Relaxed point defects in Ge8Se7S (P-1)

Each is one defect in a periodic cell, named by the atoms that it adds and removes. Nearby atoms may have rearranged, and its site needn't be the most stable one. Unless it was free, the lattice is the bulk crystal's, which may come from another functional.

One interstitial Fe atom (FeGe48S6Se42, charge +4, atomic moments summing to 3.7 μB), relaxed in r2SCAN+rVV10:
97
Lattice="-0.8652 -5.871 10.9001 -1.4199 9.7023 10.9133 -12.9296 -7.7622 0.0018" pbc="T T T"
Ge -10.842 -5.838 1.307
Ge -7.484 -3.925 1.296
Ge -1.021 -0.005 1.336
Fe -5.118 -0.546 3.178
Se -10.489 -6.334 3.814
Se -7.216 -4.386 3.79
Se -0.802 -0.532 3.839
Se -3.986 -2.516 3.96
Ge -0.561 2.791 4.028
Ge -10.309 -2.974 4.069
Ge -7.414 -0.714 4.948
Ge -3.926 1.354 4.938
Ge -12.28 -10.69 6.786
Ge -9.088 -8.684 6.823
Ge -2.565 -4.85 6.799
Ge -11.397 -4.804 6.774
Ge -8.11 -2.912 6.894
Ge -1.671 0.927 6.867
Se -12.11 -7.258 7.032
Se -8.879 -5.316 7
Ge -4.883 -0.965 6.991
Se -5.633 -3.397 7.095
Se -2.409 -1.48 7.133
Se -11.211 -1.423 7.095
Se -8 0.549 7.126
Se -4.748 2.455 7.098
Se -1.477 4.371 7.069
S -9.352 -8.192 9.192
Se -6.158 -6.258 9.182
S -14.012 -0.446 9.224
Se -7.509 3.374 9.249
Se -4.273 5.276 9.234
Se -12.521 -10.214 9.293
Se -2.863 -4.415 9.315
Se -11.664 -4.349 9.298
Se -10.753 1.486 9.297
Se -8.432 -2.487 9.395
S -5.143 -0.604 9.376
Se -1.872 1.394 9.352
Ge -11.747 -7.785 9.549
Ge -8.714 -5.884 9.503
Ge -5.324 -3.838 9.587
Ge -2.075 -1.992 9.636
Ge -10.958 -1.92 9.608
Ge -1.237 3.878 9.586
Ge -7.477 -0.172 9.877
Ge -4.31 1.601 10.049
Ge -5.303 -7.604 11.222
Ge -7.71 -3.836 12.057
Ge -13.876 -7.874 12.205
Ge -10.663 -5.802 12.242
Ge -4.291 -2.131 12.215
Ge -13.13 -1.98 12.171
Ge -9.865 -0.011 12.199
Ge -3.469 3.857 12.25
Ge -6.597 2.036 12.261
Se -7.549 -7.35 12.444
Se -4.445 -5.491 12.446
Se -6.779 -1.472 12.436
Se -10.842 -9.283 12.465
Se -13.19 -5.426 12.498
S -1.181 -3.561 12.547
S -10.039 -3.457 12.527
Se -3.505 0.337 12.455
Se -12.367 0.446 12.482
Se -9.109 2.434 12.465
S -5.847 4.325 12.55
Se -2.701 6.273 12.482
Se -13.667 -8.402 14.701
Se -7.25 -4.399 14.713
Se -12.781 -2.51 14.677
Se -9.584 -0.526 14.696
Se -6.326 1.437 14.743
Se -3.086 3.347 14.719
Se -10.536 -6.359 14.805
Se -3.92 -2.427 14.764
Ge -10.295 -2.981 14.908
Ge -6.178 4.766 14.914
Ge -13.514 -4.935 14.997
Ge -7.112 -0.989 14.964
Ge -12.642 0.931 15.003
Ge -3.835 0.943 15.007
Ge -9.416 2.884 14.971
Ge -2.914 6.759 14.992
Ge -8.109 -2.888 17.629
Ge -4.807 -0.985 17.628
Ge -7.153 2.824 17.553
Ge -14.566 -6.809 17.735
Ge -11.41 -4.853 17.694
Se -7.989 0.468 17.905
Se -4.686 2.387 17.903
Se -14.433 -3.413 17.972
Se -11.202 -1.43 17.957
Ge -7.615 -0.091 20.365
Ge -4.317 1.821 20.368
Ge -14.148 -4.002 20.468
Ge -10.884 -1.942 20.456

One interstitial Fe atom (FeGe48S6Se42, atomic moments summing to 2 μB), loosely relaxed in r2SCAN+rVV10:
97
Lattice="-0.8652 -5.871 10.9001 -1.4199 9.7023 10.9133 -12.9296 -7.7622 0.0018" pbc="T T T"
Ge -10.875 -5.836 1.262
Ge -4.35 -1.974 1.261
Ge -1.057 0.04 1.327
Ge -7.5 -4.029 1.385
Se -10.487 -6.34 3.791
Se -4.053 -2.504 3.786
Se -0.798 -0.511 3.843
Se -7.211 -4.484 3.884
Ge -0.577 2.806 4.027
Ge -10.32 -2.945 4.139
Ge -1.561 -2.944 4.088
Ge -3.86 0.9 4.094
Ge -7.131 -1.002 4.156
Ge -12.282 -10.64 6.834
Ge -5.769 -6.795 6.802
Ge -2.571 -4.838 6.803
Ge -1.654 0.997 6.836
Ge -9.036 -8.68 6.899
Ge -11.372 -4.827 6.856
Ge -8.147 -2.919 6.858
Ge -4.956 -0.888 6.878
Se -1.493 4.415 7.039
Se -8.884 -5.37 7.096
Se -5.649 -3.347 7.097
Se -11.227 -1.4 7.096
Se -2.448 -1.411 7.085
Se -7.984 0.528 7.105
Se -4.769 2.465 7.061
Se -12.071 -7.263 7.186
S -14.01 -0.413 9.236
S -5.229 -0.418 9.249
S -8.884 -8.548 9.285
Se -6.068 -6.299 9.318
Se -2.859 -4.355 9.312
Se -11.699 -4.285 9.328
Se -10.773 1.498 9.33
Se -1.988 1.503 9.319
Se -7.57 3.489 9.334
Se -4.262 5.344 9.3
Se -12.569 -10.15 9.352
Se -8.447 -2.425 9.351
Ge -1.279 3.974 9.539
Ge -8.588 -5.938 9.562
Ge -5.351 -3.866 9.59
Ge -10.948 -1.872 9.59
Ge -2.143 -1.925 9.58
Ge -7.607 -0.003 9.596
Ge -4.51 1.902 9.557
Ge -11.877 -7.711 9.683
Fe -9.974 -7.437 10.936
Ge -13.954 -7.837 12.21
Ge -7.602 -3.988 12.247
Ge -13.109 -1.989 12.214
Ge -4.264 -2.046 12.221
Ge -9.85 -0.064 12.217
Ge -6.584 1.954 12.241
Ge -3.483 3.851 12.232
Ge -10.784 -5.787 12.378
Se -10.825 -9.287 12.515
Se -7.769 -7.426 12.511
Se -13.236 -5.386 12.513
Se -4.452 -5.411 12.491
S -1.181 -3.519 12.545
Se -6.774 -1.567 12.486
Se -12.357 0.436 12.501
Se -3.528 0.4 12.496
Se -9.105 2.363 12.515
Se -2.678 6.276 12.497
S -9.994 -3.551 12.588
S -5.851 4.254 12.59
Se -13.663 -8.369 14.71
Se -7.232 -4.462 14.745
Se -3.951 -2.553 14.718
Se -12.781 -2.493 14.716
Se -9.558 -0.594 14.716
Se -6.31 1.365 14.735
Se -3.107 3.323 14.734
Se -10.481 -6.365 14.842
Ge -13.552 -4.905 15.027
Ge -10.291 -3.022 14.975
Ge -7.061 -1.072 14.989
Ge -12.648 0.934 15.004
Ge -3.819 0.88 15.009
Ge -9.425 2.801 15.019
Ge -6.128 4.735 14.974
Ge -11.348 -4.837 17.746
Ge -8.124 -2.899 17.736
Ge -4.867 -0.964 17.727
Ge -14.587 -6.761 17.761
Se -7.92 0.481 17.933
Se -14.43 -3.378 17.979
Se -11.216 -1.443 17.952
Se -4.694 2.426 17.974
Ge -14.146 -3.981 20.474
Ge -10.928 -1.872 20.451
Ge -7.734 0.079 20.474
Ge -4.335 1.866 20.469

One interstitial Fe atom (FeGe48S6Se42, charge -2), loosely relaxed in r2SCAN+rVV10:
97
Lattice="-0.8652 -5.871 10.9001 -1.4199 9.7023 10.9133 -12.9296 -7.7622 0.0018" pbc="T T T"
Ge -7.26 -4.06 0.912
Ge -4.346 -2.307 0.963
Ge -10.843 -5.84 1.346
Ge -1.073 0.038 1.365
Fe -5.548 -3.673 2.442
Se -10.497 -6.355 3.846
Se -0.785 -0.535 3.868
Ge -10.231 -3.026 4.026
Se -7.269 -4.28 4.095
Ge -1.605 -2.958 4.145
Se -4.09 -2.446 4.063
Ge -7.045 -1.073 4.067
Ge -3.854 0.858 4.07
Ge -0.596 2.842 4.053
Ge -7.971 -6.728 4.16
Ge -4.8 -4.849 4.401
Ge -12.285 -10.675 6.803
Ge -9.084 -8.664 6.776
Ge -5.825 -6.731 6.779
Ge -11.408 -4.797 6.81
Ge -2.593 -4.822 6.845
Ge -8.093 -2.895 6.796
Ge -1.71 1 6.817
Ge -4.931 -0.948 6.865
Se -12.141 -7.241 7.067
Se -8.908 -5.308 7.061
Se -11.244 -1.403 7.109
Se -2.434 -1.434 7.136
Se -7.989 0.492 7.068
Se -4.764 2.438 7.057
Se -1.517 4.412 7.077
Se -5.629 -3.38 7.245
S -9.383 -8.165 9.149
Se -7.553 3.434 9.231
Se -4.297 5.367 9.234
Se -12.545 -10.182 9.312
Se -6.149 -6.301 9.291
Se -11.689 -4.322 9.322
Se -8.445 -2.401 9.344
S -14.049 -0.421 9.253
S -5.241 -0.413 9.264
Se -10.768 1.483 9.336
Se -1.998 1.474 9.317
Se -2.857 -4.376 9.384
Ge -8.662 -5.865 9.538
Ge -11.743 -7.755 9.563
Ge -10.926 -1.885 9.613
Ge -2.115 -1.938 9.637
Ge -7.615 0.019 9.589
Ge -4.528 1.891 9.585
Ge -1.271 3.915 9.589
Ge -5.367 -3.907 9.736
Ge -13.152 -1.979 12.233
Ge -9.84 0.048 12.206
Ge -6.6 2.052 12.214
Ge -3.55 3.879 12.25
Ge -13.937 -7.859 12.251
Ge -10.697 -5.834 12.283
Ge -7.591 -3.965 12.259
Ge -4.262 -2.059 12.251
S -5.9 4.355 12.408
Se -10.743 -9.387 12.47
Se -7.617 -7.456 12.472
Se -4.43 -5.566 12.527
Se -13.22 -5.404 12.531
Se -6.765 -1.543 12.491
Se -12.359 0.442 12.508
Se -3.515 0.39 12.495
Se -9.095 2.518 12.549
Se -2.741 6.291 12.536
S -9.986 -3.508 12.577
S -1.178 -3.511 12.594
Se -13.643 -8.361 14.723
Se -7.215 -4.458 14.749
Se -12.794 -2.491 14.722
Se -3.969 -2.539 14.737
Se -9.542 -0.548 14.695
Se -6.319 1.415 14.714
Se -3.135 3.36 14.746
Se -10.428 -6.43 14.76
Ge -10.276 -2.993 14.937
Ge -13.565 -4.912 15.023
Ge -7.044 -1.031 14.98
Ge -12.645 0.915 15.02
Ge -3.839 0.909 14.991
Ge -8.119 -2.956 17.63
Ge -4.876 -1.006 17.642
Ge -11.347 -4.853 17.748
Ge -14.608 -6.758 17.788
Se -8.007 0.522 17.949
Se -14.426 -3.409 17.991
Se -11.204 -1.403 17.958
Se -4.759 2.447 17.971
Ge -7.666 -0.021 20.421
Ge -14.159 -3.993 20.502
Ge -10.894 -1.874 20.501
Ge -4.413 1.929 20.486

One interstitial Fe atom (FeGe48S6Se42, charge -1, atomic moments summing to 1.2 μB), loosely relaxed in r2SCAN+rVV10:
97
Lattice="-0.8652 -5.871 10.9001 -1.4199 9.7023 10.9133 -12.9296 -7.7622 0.0018" pbc="T T T"
Ge -10.864 -5.826 1.22
Ge -4.323 -1.976 1.239
Ge -1.035 0.025 1.327
Ge -7.458 -4.029 1.411
Se -10.485 -6.332 3.793
Se -4.045 -2.512 3.781
Se -7.201 -4.511 3.906
Se -0.796 -0.508 3.857
Ge -0.564 2.828 4.006
Ge -11.228 -8.749 4.131
Ge -10.331 -2.947 4.093
Ge -1.551 -2.944 4.102
Ge -3.847 0.912 4.093
Ge -7.115 -1.001 4.164
Ge -5.783 -6.792 6.831
Ge -11.39 -4.85 6.844
Ge -2.568 -4.848 6.822
Ge -12.282 -10.637 6.882
Ge -8.147 -2.914 6.863
Ge -4.932 -0.897 6.888
Ge -1.624 0.998 6.853
Ge -9.05 -8.691 7.039
Se -11.224 -1.44 7.049
Se -4.808 2.486 7.044
Se -1.495 4.394 7.015
Se -5.649 -3.353 7.109
Se -2.428 -1.414 7.108
Se -7.994 0.552 7.086
Se -12.076 -7.254 7.239
Se -8.895 -5.359 7.195
S -14.005 -0.435 9.215
S -5.245 -0.395 9.241
Se -6.131 -6.303 9.329
Se -2.849 -4.368 9.326
Se -11.729 -4.275 9.308
Se -8.45 -2.384 9.339
Se -10.78 1.445 9.311
Se -2.041 1.53 9.331
Se -4.25 5.324 9.306
Se -12.517 -10.132 9.377
S -8.918 -8.842 9.405
Se -7.6 3.508 9.359
Ge -4.546 1.94 9.534
Ge -1.322 3.996 9.527
Ge -5.345 -3.888 9.599
Ge -10.967 -1.857 9.555
Ge -2.074 -1.946 9.598
Ge -7.622 0.033 9.57
Ge -8.661 -5.776 9.666
Ge -11.876 -7.534 9.869
Fe -9.773 -7.393 10.882
Ge -13.974 -7.784 12.038
Ge -7.587 -3.997 12.217
Ge -13.107 -1.983 12.206
Ge -4.288 -2.015 12.201
Ge -9.869 -0.055 12.21
Ge -6.588 1.94 12.243
Ge -3.475 3.84 12.23
Ge -10.715 -5.832 12.322
Se -10.78 -9.272 12.464
Se -7.739 -7.428 12.524
Se -13.191 -5.39 12.461
Se -4.433 -5.418 12.492
S -9.974 -3.583 12.542
S -1.174 -3.532 12.528
Se -6.798 -1.558 12.485
Se -12.369 0.441 12.524
Se -3.592 0.425 12.481
Se -9.118 2.362 12.528
Se -2.672 6.269 12.508
S -5.837 4.24 12.603
Se -13.651 -8.373 14.62
Se -7.222 -4.466 14.731
Se -12.77 -2.524 14.701
Se -3.948 -2.543 14.697
Se -9.574 -0.618 14.704
Se -6.334 1.37 14.75
Se -3.087 3.305 14.726
Se -10.468 -6.373 14.786
Ge -10.284 -3.055 14.944
Ge -13.532 -4.946 14.985
Ge -7.075 -1.071 14.988
Ge -3.833 0.865 14.991
Ge -9.436 2.774 15.027
Ge -6.112 4.722 14.985
Ge -14.582 -6.787 17.736
Ge -4.878 -0.952 17.741
Ge -11.371 -4.848 17.756
Ge -8.165 -2.852 17.762
Se -11.221 -1.47 17.945
Se -7.924 0.48 17.943
Se -14.432 -3.391 17.975
Se -4.707 2.42 17.982
Ge -14.122 -4.004 20.457
Ge -10.966 -1.782 20.467
Ge -7.827 0.12 20.489
Ge -4.328 1.832 20.468

One interstitial Fe atom (FeGe48S6Se42, charge +1, atomic moments summing to 2.8 μB), loosely relaxed in r2SCAN+rVV10:
97
Lattice="-0.8652 -5.871 10.9001 -1.4199 9.7023 10.9133 -12.9296 -7.7622 0.0018" pbc="T T T"
Ge -10.842 -5.841 1.336
Ge -4.32 -1.993 1.327
Ge -1.043 0.031 1.341
Ge -7.639 -3.723 1.518
Se -10.487 -6.343 3.838
Se -4.017 -2.522 3.822
Se -0.777 -0.549 3.84
Se -7.267 -4.376 3.923
Ge -0.59 2.823 4.041
Ge -10.365 -2.907 4.14
Ge -3.826 0.91 4.113
Ge -8.011 -6.812 4.154
Ge -7.147 -0.983 4.193
Ge -12.277 -10.654 6.84
Ge -5.792 -6.803 6.845
Ge -2.571 -4.859 6.816
Ge -11.382 -4.833 6.811
Ge -1.673 0.983 6.808
Ge -9.075 -8.661 6.916
Ge -8.149 -2.891 6.854
Ge -4.937 -0.919 6.891
Se -7.982 0.406 7.011
Se -4.654 2.397 6.987
Se -12.099 -7.273 7.063
Se -8.888 -5.333 7.071
Se -5.654 -3.361 7.115
Se -11.25 -1.404 7.099
Se -2.444 -1.435 7.096
Se -1.515 4.429 7.092
Se -7.498 3.265 9.055
Se -12.546 -10.184 9.336
S -9.385 -8.171 9.27
Se -6.114 -6.335 9.334
Se -11.669 -4.353 9.322
Se -2.856 -4.378 9.323
Se -8.437 -2.421 9.347
S -14.029 -0.405 9.268
S -5.238 -0.414 9.255
Se -10.754 1.456 9.329
Se -1.986 1.461 9.305
Se -4.28 5.319 9.327
Ge -7.612 0.039 9.54
Ge -4.526 1.896 9.519
Ge -11.768 -7.74 9.561
Ge -8.64 -5.876 9.562
Ge -5.362 -3.897 9.601
Ge -10.93 -1.921 9.595
Ge -2.117 -1.937 9.593
Ge -1.245 3.888 9.587
Fe -7.905 4.331 11.237
Ge -13.975 -7.817 12.233
Ge -10.739 -5.792 12.246
Ge -7.653 -3.88 12.215
Ge -13.091 -1.989 12.218
Ge -4.272 -2.029 12.206
Ge -9.866 -0.064 12.178
Ge -3.462 3.857 12.174
Ge -6.516 1.807 12.357
Se -10.955 -9.243 12.52
Se -13.253 -5.373 12.514
Se -4.448 -5.429 12.506
Se -6.776 -1.504 12.492
Se -12.348 0.449 12.501
Se -3.55 0.405 12.512
Se -9.022 2.371 12.548
Se -2.666 6.268 12.481
Se -7.687 -7.272 12.554
S -10.011 -3.472 12.571
S -1.154 -3.535 12.562
S -5.917 4.176 12.596
Se -13.705 -8.347 14.734
Se -12.789 -2.482 14.73
Se -3.954 -2.541 14.702
Se -9.566 -0.55 14.701
Se -3.149 3.343 14.701
Se -10.493 -6.344 14.759
Se -7.217 -4.439 14.769
Se -6.301 1.342 14.844
Ge -10.299 -2.984 14.941
Ge -13.58 -4.898 15.017
Ge -7.09 -1.075 14.988
Ge -12.631 0.911 15.022
Ge -3.788 0.885 15.033
Ge -6.181 4.766 14.996
Ge -2.935 6.71 14.993
Ge -7.962 -3.148 17.218
Ge -11.338 -4.862 17.72
Ge -4.864 -0.998 17.714
Ge -14.611 -6.747 17.793
Se -14.424 -3.4 17.979
Se -11.203 -1.405 18.013
Se -7.998 0.492 18.048
Se -4.713 2.401 18
Ge -14.146 -3.976 20.476
Ge -10.819 -2 20.456
Ge -7.629 -0.098 20.478
Ge -4.343 1.896 20.493

One interstitial Fe atom (FeGe48S6Se42, charge +3, atomic moments summing to 2.9 μB), loosely relaxed in r2SCAN+rVV10:
97
Lattice="-0.8652 -5.871 10.9001 -1.4199 9.7023 10.9133 -12.9296 -7.7622 0.0018" pbc="T T T"
Ge -1.032 0.014 1.337
Ge -10.825 -5.885 1.365
Ge -4.295 -2.03 1.356
Ge -7.648 -3.766 1.622
Se -4.004 -2.528 3.842
Se -0.772 -0.561 3.836
Se -10.486 -6.365 3.86
Se -7.261 -4.408 3.979
Ge -0.581 2.817 4.047
Ge -3.785 0.88 4.1
Ge -8.025 -6.844 4.214
Ge -10.379 -2.9 4.184
Ge -7.166 -1.017 4.221
Ge -12.288 -10.644 6.814
Ge -5.791 -6.769 6.842
Ge -11.397 -4.81 6.822
Ge -2.572 -4.845 6.814
Ge -1.677 0.989 6.788
Ge -9.089 -8.64 6.91
Ge -8.15 -2.875 6.865
Ge -4.919 -0.925 6.876
Se -7.986 0.416 7.016
Se -4.66 2.406 6.98
Se -12.109 -7.247 7.09
Se -8.905 -5.311 7.089
Se -5.659 -3.358 7.12
Se -11.256 -1.371 7.116
Se -2.429 -1.428 7.107
Se -1.528 4.457 7.103
Se -7.494 3.344 9.062
S -5.215 -0.432 9.242
Se -12.53 -10.182 9.313
S -9.377 -8.182 9.257
Se -6.127 -6.339 9.323
Se -2.854 -4.372 9.322
Se -11.683 -4.323 9.328
S -14.042 -0.38 9.271
Se -10.76 1.505 9.322
Se -1.992 1.467 9.291
Se -4.302 5.359 9.309
Se -8.43 -2.402 9.366
Ge -7.573 0.035 9.546
Ge -4.519 1.88 9.518
Ge -11.757 -7.747 9.577
Ge -8.646 -5.881 9.569
Ge -5.359 -3.897 9.606
Ge -10.935 -1.895 9.607
Ge -2.107 -1.939 9.605
Ge -1.257 3.896 9.592
Fe -7.907 4.225 11.195
Ge -13.979 -7.812 12.213
Ge -10.754 -5.778 12.233
Ge -7.681 -3.852 12.151
Ge -13.101 -1.994 12.212
Ge -4.272 -2.035 12.202
Ge -9.885 -0.07 12.166
Ge -3.451 3.863 12.17
Ge -6.533 1.807 12.369
Se -10.92 -9.287 12.55
Se -4.445 -5.461 12.491
Se -13.267 -5.37 12.514
Se -6.781 -1.5 12.482
Se -12.349 0.444 12.503
Se -3.545 0.397 12.514
Se -2.676 6.261 12.499
Se -7.675 -7.347 12.567
S -1.124 -3.551 12.566
S -10.026 -3.447 12.555
Se -9.026 2.367 12.601
S -5.935 4.182 12.624
Se -13.702 -8.354 14.719
Se -7.194 -4.492 14.739
Se -3.947 -2.564 14.691
Se -12.781 -2.487 14.73
Se -9.567 -0.546 14.689
Se -3.153 3.334 14.689
Se -10.493 -6.35 14.754
Ge -10.3 -2.981 14.924
Se -6.293 1.332 14.86
Ge -13.58 -4.897 15.019
Ge -7.091 -1.071 14.97
Ge -12.633 0.887 15.027
Ge -3.785 0.878 15.038
Ge -6.159 4.765 15.041
Ge -2.92 6.704 15.02
Ge -7.912 -3.235 16.996
Ge -11.33 -4.842 17.696
Ge -4.873 -0.996 17.685
Ge -14.621 -6.719 17.792
Se -14.424 -3.383 17.974
Se -11.208 -1.389 18.02
Se -8.005 0.527 18.045
Se -4.725 2.417 17.998
Ge -10.883 -1.981 20.435
Ge -7.601 -0.045 20.433
Ge -14.171 -3.946 20.473
Ge -4.347 1.942 20.49
